Relaxed structures: Cmcm Al2TiO5(010) on P63/mmc MoTe2(0001)

2 cells of Al2TiO5(010) on 6 of MoTe2(0001), with [100] along [11-20]; the film is strained by −1.2% and −4.5% in the plane and +1.9% along its normal. The learned potential PET-MAD placed the film on the substrate, for up to three pairs of terminations. DFT then relaxed up to 6 Å on each side of the interface, with the rest of the substrate held and the rest of the film rigid, and the same atoms of each slab alone.

The interface (32 Al, 24 Mo, 80 O, 48 Te and 16 Ti atoms), relaxed in r2SCAN+rVV10:
200
Lattice="3.5458 0 0 0 18.4246 0 0 0 60.48" pbc="T T F"
Te 1.768 1.024 7.394
Te 3.541 4.094 7.394
Te 1.768 7.165 7.394
Te 3.541 10.236 7.394
Te 1.768 13.307 7.394
Te 3.541 16.378 7.394
Mo 3.539 2.048 9.184
Mo 1.766 5.119 9.184
Mo 3.539 8.19 9.184
Mo 1.766 11.26 9.184
Mo 3.539 14.331 9.184
Mo 1.766 17.402 9.184
Te 1.767 1.024 10.978
Te 3.54 4.094 10.978
Te 1.767 7.165 10.978
Te 3.54 10.236 10.978
Te 1.767 13.307 10.978
Te 3.54 16.377 10.978
Te 0 2.047 14.456
Te 1.773 5.118 14.456
Te 0 8.189 14.456
Te 1.773 11.259 14.456
Te 0 14.33 14.456
Te 1.773 17.401 14.456
Mo 1.773 1.024 16.251
Mo 0 4.094 16.251
Mo 1.773 7.165 16.251
Mo 0 10.236 16.251
Mo 1.773 13.307 16.251
Mo 0 16.377 16.251
Te 0 2.047 18.046
Te 1.773 5.118 18.046
Te 0 8.189 18.046
Te 1.773 11.259 18.046
Te 0 14.33 18.046
Te 1.773 17.401 18.046
Te 1.773 1.024 21.575
Te 0 4.094 21.575
Te 1.773 7.165 21.575
Te 0 10.236 21.575
Te 1.773 13.307 21.575
Te 0 16.377 21.575
Mo 0 2.047 23.371
Mo 1.773 5.118 23.371
Mo 0 8.189 23.371
Mo 1.773 11.259 23.371
Mo 0 14.33 23.371
Mo 1.773 17.401 23.371
Te 1.773 1.024 25.166
Te 0 4.094 25.166
Te 1.773 7.165 25.166
Te 0 10.236 25.166
Te 1.773 13.307 25.166
Te 0 16.377 25.166
Te 0.007 2.036 28.547
Te 1.779 5.119 28.577
Te 0.006 8.195 28.649
Te 1.779 17.349 28.586
Te 1.778 11.247 28.71
Te 0.006 14.274 28.693
Mo 1.78 0.998 30.333
Mo 0.007 4.08 30.358
Mo 1.779 7.124 30.411
Mo 0.006 16.372 30.409
Mo 0.005 10.207 30.492
Mo 1.779 13.291 30.515
Te 0.008 2.024 32.101
Te 1.78 5.062 32.176
Te 0.006 8.101 32.223
Te 1.779 17.423 32.182
Te 1.778 11.223 32.285
Te 0.006 14.387 32.267
O 3.539 0.603 34.89
O 3.539 3.379 34.893
O 3.539 9.831 34.893
O 3.539 12.576 34.885
Al 3.539 13.973 35.95
Ti 3.538 1.99 35.983
Al 3.539 4.75 35.986
Al 3.539 8.435 35.956
Ti 3.539 11.204 35.989
Al 3.539 17.656 35.985
O 1.766 4.946 36.222
O 1.766 8.225 36.188
O 1.766 14.179 36.189
O 1.766 17.459 36.22
O 3.539 15.816 36.649
O 3.539 6.59 36.651
O 1.766 1.99 36.912
O 1.766 11.203 36.925
O 3.538 0.284 37.516
O 3.538 3.697 37.517
Ti 1.766 6.596 37.462
O 3.539 9.477 37.503
O 3.54 12.928 37.499
Ti 1.766 15.808 37.46
Al 1.766 0.314 37.936
Al 1.765 3.666 37.936
Al 1.766 9.526 37.934
Al 1.767 12.882 37.932
O 1.766 5.362 38.791
O 1.766 7.832 38.786
O 1.766 14.574 38.786
O 1.766 17.042 38.789
O 1.766 0.781 39.682
O 1.766 3.199 39.683
O 1.766 9.993 39.681
O 1.766 12.412 39.68
Al 1.767 4.838 40.545
Al 1.765 8.354 40.543
Al 1.767 14.05 40.545
Al 1.765 17.566 40.543
Ti 1.766 1.99 41.03
O 3.539 4.897 41.008
O 3.538 8.293 41.005
Ti 1.766 11.202 41.03
O 3.539 14.11 41.008
O 3.538 17.505 41.005
O 1.766 6.596 41.435
O 1.766 15.808 41.435
O 3.539 1.99 41.795
O 3.539 11.202 41.795
O 1.766 0.293 42.224
O 1.766 3.687 42.225
Ti 3.539 6.596 42.201
O 1.766 9.505 42.224
O 1.766 12.899 42.225
Ti 3.539 15.808 42.201
Al 3.539 0.232 42.686
Al 3.539 3.749 42.686
Al 3.539 9.444 42.686
Al 3.539 12.961 42.686
O 3.539 5.386 43.561
O 3.539 7.806 43.559
O 3.539 14.599 43.561
O 3.539 17.019 43.559
O 3.539 0.779 44.426
O 3.538 3.2 44.424
O 3.539 9.991 44.426
O 3.538 12.413 44.424
Al 3.539 4.838 45.3
Al 3.538 8.354 45.298
Al 3.539 14.05 45.3
Al 3.538 17.566 45.298
Ti 3.539 1.99 45.784
O 1.766 4.897 45.763
O 1.765 8.293 45.759
Ti 3.539 11.202 45.784
O 1.766 14.11 45.763
O 1.765 17.505 45.759
O 3.539 6.596 46.189
O 3.539 15.808 46.189
O 1.766 1.99 46.55
O 1.766 11.202 46.55
O 3.539 0.293 46.978
O 3.539 3.687 46.98
Ti 1.766 6.596 46.955
O 3.539 9.505 46.978
O 3.539 12.899 46.98
Ti 1.766 15.808 46.955
Al 1.766 0.232 47.441
Al 1.766 3.749 47.441
Al 1.766 9.444 47.441
Al 1.766 12.961 47.441
O 1.766 5.39 48.299
O 1.766 7.802 48.298
O 1.766 14.602 48.299
O 1.766 17.014 48.298
O 1.765 0.75 49.194
O 1.764 3.23 49.192
O 1.765 9.962 49.194
O 1.764 12.442 49.192
Al 1.764 4.936 50.052
Al 1.764 8.255 50.05
Al 1.764 14.149 50.052
Al 1.764 17.467 50.05
Ti 1.766 1.991 50.504
O 3.537 4.901 50.455
O 3.537 8.295 50.458
Ti 1.766 11.203 50.504
O 3.537 14.113 50.455
O 3.537 17.507 50.458
O 1.765 6.598 51.107
O 1.765 15.81 51.107
O 3.539 1.993 51.327
O 3.539 11.205 51.327
O 1.764 0.351 51.769
O 1.765 3.637 51.765
O 1.764 9.564 51.769
O 1.765 12.849 51.765
Al 3.538 0.135 51.976
Al 3.539 3.849 51.974
Al 3.538 9.347 51.976
Al 3.539 13.061 51.974
Ti 3.538 6.599 52.052
Ti 3.538 15.811 52.052
O 3.538 5.188 53.104
O 3.536 8.007 53.106
O 3.538 14.4 53.104
O 3.536 17.219 53.106

The strained slab of Cmcm Al2TiO5(010) alone (32 Al, 80 O and 16 Ti atoms), relaxed in r2SCAN+rVV10:
128
Lattice="3.5458 0 0 0 18.4246 0 0 0 32" pbc="T T F"
O 3.538 0.575 6.876
O 3.538 3.393 6.876
O 3.538 9.787 6.876
O 3.538 12.606 6.876
Ti 3.538 1.984 7.928
Ti 3.538 11.197 7.928
Al 3.538 4.733 8.005
Al 3.538 8.448 8.005
Al 3.538 13.945 8.005
Al 3.538 17.66 8.005
O 1.765 4.949 8.223
O 1.765 8.231 8.223
O 1.765 14.162 8.223
O 1.765 17.444 8.223
O 3.538 6.59 8.66
O 3.538 15.803 8.66
O 1.765 1.984 8.887
O 1.765 11.197 8.887
O 3.538 0.283 9.523
O 3.538 3.686 9.523
Ti 1.765 6.59 9.476
O 3.538 9.496 9.523
O 3.538 12.898 9.523
Ti 1.765 15.802 9.476
Al 1.765 0.323 9.938
Al 1.765 3.646 9.938
Al 1.765 9.535 9.938
Al 1.765 12.858 9.938
O 1.766 5.351 10.797
O 1.765 7.83 10.796
O 1.766 14.563 10.797
O 1.765 17.042 10.796
O 1.765 0.777 11.688
O 1.766 3.192 11.688
O 1.765 9.989 11.688
O 1.766 12.404 11.688
Al 1.766 4.832 12.552
Al 1.765 8.348 12.55
Al 1.766 14.044 12.552
Al 1.765 17.56 12.55
Ti 1.766 1.984 13.037
O 3.539 4.892 13.015
O 3.538 8.287 13.012
Ti 1.766 11.197 13.037
O 3.539 14.104 13.015
O 3.538 17.499 13.012
O 1.766 6.59 13.442
O 1.766 15.802 13.442
O 3.539 1.984 13.802
O 3.539 11.196 13.802
O 1.766 0.287 14.231
O 1.766 3.681 14.232
Ti 3.539 6.59 14.208
O 1.766 9.5 14.231
O 1.766 12.893 14.232
Ti 3.539 15.803 14.208
Al 3.539 0.226 14.693
Al 3.539 3.743 14.693
Al 3.539 9.439 14.693
Al 3.539 12.955 14.693
O 3.539 5.381 15.568
O 3.539 7.801 15.566
O 3.539 14.593 15.568
O 3.539 17.013 15.566
O 3.539 0.773 16.433
O 3.538 3.195 16.431
O 3.539 9.985 16.433
O 3.538 12.407 16.431
Al 3.539 4.832 17.307
Al 3.538 8.348 17.305
Al 3.539 14.044 17.307
Al 3.538 17.56 17.305
Ti 3.539 1.984 17.791
O 1.766 4.892 17.77
O 1.765 8.287 17.766
Ti 3.539 11.197 17.791
O 1.766 14.104 17.77
O 1.765 17.499 17.766
O 3.539 6.59 18.196
O 3.539 15.802 18.196
O 1.766 1.984 18.557
O 1.766 11.196 18.557
O 3.539 0.287 18.985
O 3.539 3.681 18.987
Ti 1.766 6.59 18.962
O 3.539 9.5 18.985
O 3.539 12.893 18.987
Ti 1.766 15.803 18.962
Al 1.766 0.226 19.448
Al 1.766 3.743 19.448
Al 1.766 9.439 19.448
Al 1.766 12.955 19.448
O 1.765 5.384 20.306
O 1.766 7.796 20.305
O 1.765 14.596 20.306
O 1.766 17.008 20.305
O 1.765 0.744 21.201
O 1.764 3.224 21.199
O 1.765 9.956 21.201
O 1.764 12.437 21.199
Al 1.764 4.931 22.059
Al 1.764 8.249 22.057
Al 1.764 14.143 22.059
Al 1.764 17.461 22.057
Ti 1.766 1.985 22.511
O 3.537 4.895 22.462
O 3.537 8.289 22.465
Ti 1.766 11.197 22.511
O 3.537 14.107 22.462
O 3.537 17.502 22.465
O 1.765 6.592 23.114
O 1.765 15.804 23.114
O 3.539 1.987 23.334
O 3.539 11.199 23.334
O 1.764 0.346 23.776
O 1.765 3.631 23.772
O 1.764 9.558 23.776
O 1.765 12.843 23.772
Al 3.537 0.129 23.983
Al 3.538 3.843 23.981
Al 3.537 9.341 23.983
Al 3.538 13.056 23.981
Ti 3.537 6.593 24.059
Ti 3.537 15.805 24.059
O 3.538 5.183 25.111
O 3.536 8.001 25.113
O 3.538 14.395 25.111
O 3.536 17.214 25.113
